Relaxed surfaces of BiBaSr2BrI2 (P4/mmm)

Miller indices refer to the conventional cell with roughly a = 6.7 Å, c = 7.0 Å. A slab's termination, or an adsorbate's site, needn't be the most stable one. Unless it was free, the lattice is the bulk crystal's, which may come from another functional.

A (001) slab (2 Ba, 2 Bi, 2 Br, 4 I and 4 Sr atoms), relaxed in r2SCAN with the first 7 atoms held:
14
Lattice="6.7164 0 0 0 6.7164 0 0 0 26.2076" pbc="T T F"
Ba 0 0 11.369
I 3.358 0 11.369
I 0 3.358 11.369
Bi 0 0 14.838
Sr 3.358 0 14.838
Sr 0 3.358 14.838
Br 3.358 3.358 14.838
Bi 0 0 7.824
Br 3.358 3.358 7.872
Sr 3.358 0 7.999
Sr 0 3.358 7.999
Ba 0 0 18.218
I 3.358 0 18.218
I 0 3.358 18.218

A (100) slab (4 Ba, 4 Bi, 4 Br, 8 I and 8 Sr atoms), relaxed in r2SCAN:
28
Lattice="6.9384 0 0 0 13.4328 0 0 0 29.2328" pbc="T T F"
I 3.469 0.04 7.631
Sr 0 12.991 8.098
Br 0 10.135 8.239
Ba 3.469 6.749 11.076
Ba 3.469 0.029 11.164
Bi 0 0.092 11.258
Bi 0 6.665 11.272
Sr 0 10 11.277
I 3.469 3.392 11.428
I 3.469 10.099 11.453
Sr 0 3.438 11.713
Br 0 10.095 14.473
I 3.469 0.045 14.643
Sr 0 6.748 14.579
I 3.469 6.761 14.589
Sr 0 0.032 14.653
Br 0 3.379 14.76
Sr 0 10.154 17.52
I 3.469 3.382 17.78
I 3.469 10.109 17.804
Sr 0 3.284 17.956
Bi 0 6.809 17.974
Bi 0 13.381 17.96
Ba 3.469 6.745 18.069
Ba 3.469 0.033 18.156
Br 0 3.419 20.994
Sr 0 6.275 21.134
I 3.469 6.756 21.602

A (001) slab (4 Ba, 4 Bi, 4 Br, 8 I and 8 Sr atoms), relaxed in r2SCAN:
28
Lattice="6.7164 0 0 0 13.4328 0 0 0 29.6767" pbc="T T F"
I 3.358 0.585 7.885
I 0 9.928 7.905
Ba 0 13.178 7.909
Sr 0 9.939 11.172
Bi 0 0.012 11.257
Sr 3.358 0.027 11.282
Br 3.358 10.052 11.331
Bi 0 6.617 11.371
Br 3.358 3.345 11.502
Sr 3.358 6.725 11.539
Sr 0 3.376 11.665
I 3.358 0.132 14.713
I 0 10.027 14.669
Ba 0 13.378 14.813
Ba 0 6.662 14.864
I 0 3.311 15.008
I 3.358 6.849 14.963
Sr 0 10.092 18.012
Sr 3.358 0.009 18.138
Br 3.358 10.062 18.175
Br 3.358 3.335 18.346
Bi 0 13.333 18.306
Bi 0 6.728 18.419
Sr 3.358 6.743 18.395
Sr 0 3.223 18.505
I 0 3.211 21.771
Ba 0 6.462 21.768
I 3.358 7.302 21.791

A (110) slab (3 Ba, 3 Bi, 3 Br, 6 I and 6 Sr atoms), relaxed in r2SCAN:
21
Lattice="6.9384 0 0 0 9.4984 0 0 0 30.0476" pbc="T T F"
I 3.469 7.424 7.766
Sr 0 7.407 8.515
Ba 3.469 4.74 10.07
Bi 0 4.764 10.235
Br 0 9.392 10.666
I 3.469 2.249 12.426
Sr 0 2.378 12.621
I 3.469 6.91 12.724
Sr 0 7.014 12.777
Bi 0 0.023 15.024
Br 0 4.665 15.024
Ba 3.469 9.476 15.024
I 3.469 6.91 17.324
Sr 0 7.014 17.27
Sr 0 2.378 17.427
I 3.469 2.249 17.622
Br 0 9.392 19.382
Bi 0 4.764 19.813
Ba 3.469 4.74 19.977
Sr 0 7.407 21.532
I 3.469 7.424 22.281

A (210) slab (4 Ba, 4 Bi, 4 Br, 8 I and 8 Sr atoms), relaxed in r2SCAN with the first 14 atoms held:
28
Lattice="6.9384 0 0 0 15.0183 0 0 0 29.3165" pbc="T T F"
Sr 0 0 12.405
I 3.469 0 12.405
Br 0 7.509 12.405
Sr 0 4.505 13.907
I 3.469 4.505 13.907
Bi 0 12.015 13.907
Ba 3.469 12.015 13.907
Br 0 1.502 15.409
Sr 0 9.011 15.409
I 3.469 9.011 15.409
Bi 0 6.007 16.911
Ba 3.469 6.007 16.911
Sr 0 13.516 16.911
I 3.469 13.516 16.911
I 3.469 1.195 7.726
Sr 0 0.923 8.392
Br 0 13.286 9.732
Bi 0 2.936 10.84
Ba 3.469 3.052 10.751
I 3.469 10.32 10.793
Sr 0 10.342 11.166
Sr 0 2.917 18.129
Br 0 10.676 18.174
I 3.469 3.137 18.843
Bi 0 0.012 19.926
Ba 3.469 14.947 20.048
Sr 0 11.977 20.81
I 3.469 11.751 21.521
